Relaxed structures from a DFT study of gaseous GaMe2Cl; name: chlorodimethylgallium

They can include metastable forms and fragments. An ion may have rearranged or come apart. Learned potentials proposed many of the starting structures.

The cation of GaMe2Cl (2 C, 1 Cl, 1 Ga and 6 H atoms, charge +1, doublet), relaxed in ωB97X-D3(BJ):
10
pbc="F F F"
Ga -0.23 0.884 0.18
C 0.13 -0.403 -1.678
H -0.871 -0.305 -2.097
H 0.912 0.215 -2.114
H 0.412 -1.358 -1.244
C 0.048 -0.286 1.693
H 1.078 -0.645 1.676
H -0.646 -1.125 1.624
H -0.142 0.298 2.595
Cl -0.692 2.724 -0.635

The anion of GaMe2Cl (2 C, 1 Cl, 1 Ga and 6 H atoms, charge -1, doublet), relaxed in ωB97X-D3(BJ):
10
pbc="F F F"
Ga 0.516 0.779 0.042
C 0.262 -0.252 -1.681
H -0.774 -0.612 -1.737
H 0.451 0.378 -2.554
H 0.933 -1.117 -1.726
C 0 -0.264 1.698
H 0.664 -1.123 1.849
H -1.027 -0.634 1.585
H 0.039 0.364 2.592
Cl -1.065 2.482 -0.069
